Relaxed structures from a DFT study of Co(CO)3(NO) adsorbed on bare Co(0001)

They can include metastable forms and reference structures, such as a clean host or a free molecule. Learned potentials proposed many of the starting structures, and made any amorphous part.

A slab (3 C, 65 Co, 1 N and 4 O atoms, net moment 114.1 μB), relaxed in r2SCAN+rVV10 with the first 32 atoms held:
73
Lattice="9.8533 0 0 -4.9267 8.5332 0 0 0 27" pbc="T T F"
Co 0 1.422 5
Co 2.463 1.422 5
Co 4.927 1.422 5
Co 7.39 1.422 5
Co -1.232 3.555 5
Co 1.232 3.555 5
Co 3.695 3.555 5
Co 6.158 3.555 5
Co -2.463 5.689 5
Co 0 5.689 5
Co 2.463 5.689 5
Co 4.927 5.689 5
Co -3.695 7.822 5
Co -1.232 7.822 5
Co 1.232 7.822 5
Co 3.695 7.822 5
Co 1.232 0.711 7.001
Co 3.695 0.711 7.001
Co 6.158 0.711 7.001
Co 8.622 0.711 7.001
Co 0 2.844 7.001
Co 2.463 2.844 7.001
Co 4.927 2.844 7.001
Co 7.39 2.844 7.001
Co -1.232 4.978 7.001
Co 1.232 4.978 7.001
Co 3.695 4.978 7.001
Co 6.158 4.978 7.001
Co -2.463 7.111 7.001
Co 0 7.111 7.001
Co 2.463 7.111 7.001
Co 4.927 7.111 7.001
Co 1.181 3.567 9.032
Co 6.133 3.566 9.044
Co -2.491 5.706 9.049
Co -0.039 5.715 9.046
Co -3.727 7.832 9.029
Co 1.191 7.833 9.046
Co -0.053 1.441 9.1
Co 2.435 1.442 9.055
Co 4.871 1.431 9.07
Co 7.359 1.431 9.066
Co -1.25 3.563 9.082
Co 3.673 3.6 9.051
Co 2.446 5.701 9.058
Co 4.888 5.7 9.068
Co -1.269 7.865 9.099
Co 3.661 7.86 9.064
Co 2.455 2.938 10.932
Co 1.178 5.006 10.94
Co 4.897 7.102 10.946
Co 1.215 0.677 10.975
Co 6.114 0.716 10.962
Co 4.917 2.829 10.955
Co 7.361 2.868 10.97
Co -1.249 4.975 10.977
Co 6.156 4.987 10.966
Co -2.501 7.113 10.974
Co -0.036 7.129 10.989
Co 2.418 7.125 10.953
Co 8.534 0.698 11.112
Co 0.026 2.849 11.115
Co 3.676 5.022 11.091
Co 3.641 0.722 11.18
N 0.329 1.449 12.444
C 2.948 3.412 12.714
O 9.149 0.927 13.005
Co 2.083 1.793 12.993
C 3.499 0.481 13.079
O 3.479 4.35 13.239
O -0.929 8.382 13.927
C 1.887 1.882 14.734
O 1.774 1.956 15.866

A slab (3 C, 65 Co, 1 N and 4 O atoms, net moment 114.8 μB), relaxed in r2SCAN+rVV10 with the first 32 atoms held:
73
Lattice="9.8533 0 0 -4.9267 8.5332 0 0 0 27" pbc="T T F"
Co 0 1.422 5
Co 2.463 1.422 5
Co 4.927 1.422 5
Co 7.39 1.422 5
Co -1.232 3.555 5
Co 1.232 3.555 5
Co 3.695 3.555 5
Co 6.158 3.555 5
Co -2.463 5.689 5
Co 0 5.689 5
Co 2.463 5.689 5
Co 4.927 5.689 5
Co -3.695 7.822 5
Co -1.232 7.822 5
Co 1.232 7.822 5
Co 3.695 7.822 5
Co 1.232 0.711 7.001
Co 3.695 0.711 7.001
Co 6.158 0.711 7.001
Co 8.622 0.711 7.001
Co 0 2.844 7.001
Co 2.463 2.844 7.001
Co 4.927 2.844 7.001
Co 7.39 2.844 7.001
Co -1.232 4.978 7.001
Co 1.232 4.978 7.001
Co 3.695 4.978 7.001
Co 6.158 4.978 7.001
Co -2.463 7.111 7.001
Co 0 7.111 7.001
Co 2.463 7.111 7.001
Co 4.927 7.111 7.001
Co 2.428 1.442 9.034
Co 7.353 1.436 9.045
Co 3.657 3.58 9.043
Co 6.113 3.581 9.046
Co -2.507 5.713 9.039
Co 2.417 5.702 9.042
Co 4.886 1.439 9.062
Co -0.04 1.462 9.065
Co -1.268 3.572 9.065
Co 1.173 3.574 9.063
Co -0.045 5.73 9.071
Co 4.884 5.737 9.093
Co -3.753 7.843 9.09
Co -1.267 7.838 9.088
Co 1.181 7.836 9.071
Co 3.672 7.829 9.072
Co 2.44 2.881 10.947
Co 3.643 0.749 10.986
Co 6.132 0.732 10.97
Co 8.58 0.698 10.953
Co 1.211 0.787 10.998
Co 4.89 2.857 10.973
Co 7.341 2.857 10.964
Co -1.272 4.976 10.953
Co 1.203 4.998 10.96
Co 3.648 4.982 10.974
Co 6.129 4.989 10.96
Co -2.481 7.088 11.025
Co 2.423 7.116 10.961
Co -0.042 2.882 11.07
Co -0.016 7.119 11.085
Co 4.861 7.09 11.266
C 0.781 1.305 12.748
C -1.733 7.371 12.716
Co -3.513 8.056 13.035
N 4.916 6.934 13.065
O -0.704 7.201 13.304
O 0.322 2.221 13.357
O 4.318 6.346 13.903
C -3.23 8.273 14.754
O -3.034 8.435 15.866

A slab (3 C, 65 Co, 1 N and 4 O atoms, net moment 114.3 μB), relaxed in r2SCAN+rVV10 with the first 32 atoms held:
73
Lattice="9.8533 0 0 -4.9267 8.5332 0 0 0 27" pbc="T T F"
Co 0 1.422 5
Co 2.463 1.422 5
Co 4.927 1.422 5
Co 7.39 1.422 5
Co -1.232 3.555 5
Co 1.232 3.555 5
Co 3.695 3.555 5
Co 6.158 3.555 5
Co -2.463 5.689 5
Co 0 5.689 5
Co 2.463 5.689 5
Co 4.927 5.689 5
Co -3.695 7.822 5
Co -1.232 7.822 5
Co 1.232 7.822 5
Co 3.695 7.822 5
Co 1.232 0.711 7.001
Co 3.695 0.711 7.001
Co 6.158 0.711 7.001
Co 8.622 0.711 7.001
Co 0 2.844 7.001
Co 2.463 2.844 7.001
Co 4.927 2.844 7.001
Co 7.39 2.844 7.001
Co -1.232 4.978 7.001
Co 1.232 4.978 7.001
Co 3.695 4.978 7.001
Co 6.158 4.978 7.001
Co -2.463 7.111 7.001
Co 0 7.111 7.001
Co 2.463 7.111 7.001
Co 4.927 7.111 7.001
Co 3.646 3.568 9.044
Co 6.119 3.572 9.031
Co 4.879 5.696 9.033
Co -1.265 7.843 9.039
Co -3.735 7.855 9.044
Co 2.429 1.435 9.062
Co 4.912 1.437 9.061
Co 7.371 1.438 9.071
Co -0.027 1.454 9.1
Co -1.256 3.574 9.085
Co 1.178 3.563 9.078
Co -2.499 5.701 9.051
Co -0.047 5.706 9.051
Co 2.413 5.719 9.062
Co 3.65 7.834 9.053
Co 1.207 7.861 9.095
Co 6.096 5.007 10.945
Co -2.479 7.138 10.939
Co 4.919 7.093 10.928
Co 1.257 0.7 11.028
Co 3.72 0.739 10.961
Co 8.618 0.669 11.015
Co 2.423 2.867 10.972
Co 4.881 2.86 10.967
Co 7.29 2.949 10.991
Co -1.255 5.044 11.024
Co 1.185 4.962 10.965
Co 3.646 4.976 10.961
Co 2.43 7.09 11.045
Co -0.032 7.15 10.962
Co 6.174 0.782 11.155
Co -0.062 2.821 11.202
C 7.313 0.049 12.526
C 0.033 1.427 12.589
C -1.904 3.686 12.584
Co 8.077 1.82 13.034
O 0.92 0.888 13.214
O -1.746 4.698 13.217
O 2.364 7.578 13.213
N 7.965 1.771 14.66
O 7.926 1.676 15.803

A slab (3 C, 65 Co, 1 N and 4 O atoms, net moment 114.4 μB), relaxed in r2SCAN+rVV10 with the first 32 atoms held:
73
Lattice="9.8533 0 0 -4.9267 8.5332 0 0 0 27" pbc="T T F"
Co 0 1.422 5
Co 2.463 1.422 5
Co 4.927 1.422 5
Co 7.39 1.422 5
Co -1.232 3.555 5
Co 1.232 3.555 5
Co 3.695 3.555 5
Co 6.158 3.555 5
Co -2.463 5.689 5
Co 0 5.689 5
Co 2.463 5.689 5
Co 4.927 5.689 5
Co -3.695 7.822 5
Co -1.232 7.822 5
Co 1.232 7.822 5
Co 3.695 7.822 5
Co 1.232 0.711 7.001
Co 3.695 0.711 7.001
Co 6.158 0.711 7.001
Co 8.622 0.711 7.001
Co 0 2.844 7.001
Co 2.463 2.844 7.001
Co 4.927 2.844 7.001
Co 7.39 2.844 7.001
Co -1.232 4.978 7.001
Co 1.232 4.978 7.001
Co 3.695 4.978 7.001
Co 6.158 4.978 7.001
Co -2.463 7.111 7.001
Co 0 7.111 7.001
Co 2.463 7.111 7.001
Co 4.927 7.111 7.001
Co 7.369 1.438 9.039
Co 1.206 3.568 9.032
Co 6.111 3.568 9.04
Co 2.429 5.709 9.042
Co 1.203 7.84 9.037
Co -0.039 1.442 9.074
Co 2.435 1.448 9.099
Co 4.885 1.435 9.07
Co -1.276 3.596 9.051
Co 3.645 3.565 9.076
Co -2.496 5.696 9.054
Co -0.056 5.704 9.068
Co 4.884 5.722 9.061
Co -3.742 7.831 9.058
Co -1.269 7.865 9.053
Co 3.671 7.854 9.114
Co -0.052 2.961 10.949
Co 1.227 5.008 10.945
Co -2.46 7.098 10.933
Co 1.218 0.682 11.015
Co 6.168 0.731 10.951
Co 7.346 2.838 10.952
Co 4.898 2.871 10.969
Co 3.652 4.97 10.972
Co 6.117 4.982 10.958
Co -0.008 7.142 10.953
Co 2.418 7.124 10.973
Co 3.702 0.715 11.063
Co 8.614 0.756 11.128
Co 2.403 2.845 11.124
Co -1.268 5.022 11.087
Co 4.909 7.071 11.086
N -0.057 0.235 12.48
C 2.452 1.624 12.646
C -0.278 3.547 12.741
Co 0.608 1.888 12.969
O 4.859 7.629 13.052
O 3.359 1.066 13.223
O -0.783 4.47 13.305
C 0.632 1.847 14.721
O 0.663 1.821 15.861

A slab (3 C, 65 Co, 1 N and 4 O atoms, net moment 101.9 μB), relaxed in rev-vdW-DF2 with the first 32 atoms held:
73
Lattice="9.8918 0 0 -4.9459 8.5665 0 0 0 27.1053" pbc="T T F"
Co 0 1.428 5.019
Co 2.473 1.428 5.019
Co 4.946 1.428 5.019
Co 7.419 1.428 5.019
Co -1.237 3.569 5.019
Co 1.237 3.569 5.019
Co 3.709 3.569 5.019
Co 6.182 3.569 5.019
Co -2.473 5.711 5.019
Co 0 5.711 5.019
Co 2.473 5.711 5.019
Co 4.946 5.711 5.019
Co -3.709 7.853 5.019
Co -1.237 7.853 5.019
Co 1.237 7.853 5.019
Co 3.709 7.853 5.019
Co 1.237 0.714 7.028
Co 3.709 0.714 7.028
Co 6.182 0.714 7.028
Co 8.656 0.714 7.028
Co 0 2.855 7.028
Co 2.473 2.855 7.028
Co 4.946 2.855 7.028
Co 7.419 2.855 7.028
Co -1.237 4.997 7.028
Co 1.237 4.997 7.028
Co 3.709 4.997 7.028
Co 6.182 4.997 7.028
Co -2.473 7.139 7.028
Co 0 7.139 7.028
Co 2.473 7.139 7.028
Co 4.946 7.139 7.028
Co -2.471 5.709 9.039
Co 0.01 1.421 9.061
Co 2.471 1.417 9.061
Co 4.945 1.422 9.068
Co 7.422 1.418 9.056
Co -1.231 3.563 9.062
Co 1.237 3.566 9.053
Co 3.715 3.569 9.06
Co 6.182 3.566 9.058
Co 0.005 5.718 9.064
Co 2.477 5.706 9.051
Co 4.953 5.733 9.088
Co -1.225 7.846 9.07
Co 1.235 7.841 9.075
Co 3.736 7.837 9.083
Co -3.712 7.856 9.061
Co 3.704 0.728 11.01
Co 6.19 0.721 10.997
Co 8.637 0.709 10.984
Co 7.41 2.848 10.997
Co -0.014 2.87 11.005
Co 2.486 2.874 10.985
Co 4.944 2.851 11.001
Co -1.24 4.972 10.975
Co 1.245 4.991 10.98
Co 3.704 4.983 10.992
Co 6.185 4.971 10.988
Co -2.449 7.085 11.004
Co 2.47 7.129 10.988
Co 1.227 0.788 11.065
Co 0.027 7.132 11.074
Co 4.924 7.107 11.245
C -1.677 7.38 12.67
C 1.046 1.253 12.866
N 4.867 6.968 13.032
Co -3.47 7.934 13.048
O -0.605 7.209 13.213
O 0.774 2.135 13.611
O 4.159 6.45 13.845
C -3.166 8.029 14.785
O -2.945 8.102 15.91

A slab (3 C, 65 Co, 1 N and 4 O atoms, net moment 104.1 μB), relaxed in vdW-DF2 with the first 32 atoms held:
73
Lattice="10.2031 0 0 -5.1016 8.8362 0 0 0 27.9585" pbc="T T F"
Co 0 1.472 5.178
Co 2.55 1.472 5.178
Co 5.102 1.472 5.178
Co 7.652 1.472 5.178
Co -1.276 3.681 5.178
Co 1.276 3.681 5.178
Co 3.826 3.681 5.178
Co 6.377 3.681 5.178
Co -2.55 5.891 5.178
Co 0 5.891 5.178
Co 2.55 5.891 5.178
Co 5.102 5.891 5.178
Co -3.826 8.1 5.178
Co -1.276 8.1 5.178
Co 1.276 8.1 5.178
Co 3.826 8.1 5.178
Co 1.276 0.736 7.249
Co 3.826 0.736 7.249
Co 6.377 0.736 7.249
Co 8.928 0.736 7.249
Co 0 2.945 7.249
Co 2.55 2.945 7.249
Co 5.102 2.945 7.249
Co 7.652 2.945 7.249
Co -1.276 5.155 7.249
Co 1.276 5.155 7.249
Co 3.826 5.155 7.249
Co 6.377 5.155 7.249
Co -2.55 7.363 7.249
Co 0 7.363 7.249
Co 2.55 7.363 7.249
Co 5.102 7.363 7.249
Co 5.108 1.466 9.347
Co 7.665 1.464 9.343
Co -1.268 3.674 9.34
Co 1.284 3.675 9.334
Co 3.839 3.673 9.336
Co 6.385 3.68 9.341
Co 0.009 5.884 9.334
Co 2.558 5.884 9.33
Co 1.285 8.099 9.338
Co 0.03 1.45 9.365
Co 2.542 1.449 9.365
Co -2.544 5.912 9.362
Co 5.113 5.914 9.37
Co -3.821 8.092 9.416
Co -1.289 8.087 9.365
Co 3.862 8.081 9.373
Co 3.853 0.743 11.334
Co 6.385 0.736 11.342
Co 8.915 0.738 11.322
Co 5.111 2.942 11.34
Co 7.652 2.938 11.338
Co -0.01 2.965 11.321
Co 2.573 2.962 11.317
Co -1.258 5.127 11.32
Co 1.282 5.149 11.319
Co 3.812 5.126 11.315
Co 6.383 5.131 11.318
Co 0.033 7.36 11.32
Co 2.523 7.354 11.319
Co 1.29 0.818 11.52
Co -2.469 7.328 11.518
Co 5.025 7.31 11.596
C 1.221 1.295 13.377
C -2.107 7.051 13.384
N 4.855 7.176 13.441
Co -3.793 8.129 13.577
O 1.134 2.198 14.133
O -1.368 6.535 14.147
O 4.056 6.681 14.202
C -3.637 8.232 15.382
O -3.537 8.299 16.524

The free adsorbate (3 C, 1 Co, 1 N and 4 O atoms), relaxed in rev-vdW-DF2:
9
pbc="F F F"
Co 0.104 -0.153 -0.049
C -1.664 -0.419 0.118
O -2.792 -0.611 0.221
C 0.52 0.625 1.516
O 0.801 1.106 2.52
C 0.172 1.233 -1.189
O 0.23 2.107 -1.933
N 1 -1.478 -0.459
O 1.629 -2.41 -0.746

The free adsorbate (3 C, 1 Co, 1 N and 4 O atoms), relaxed in vdW-DF2:
9
pbc="F F F"
Co 0.095 -0.14 -0.043
C -1.72 -0.433 0.125
O -2.843 -0.658 0.219
C 0.536 0.646 1.568
O 0.841 1.104 2.577
C 0.18 1.271 -1.229
O 0.261 2.125 -1.994
N 1.008 -1.489 -0.464
O 1.643 -2.426 -0.759
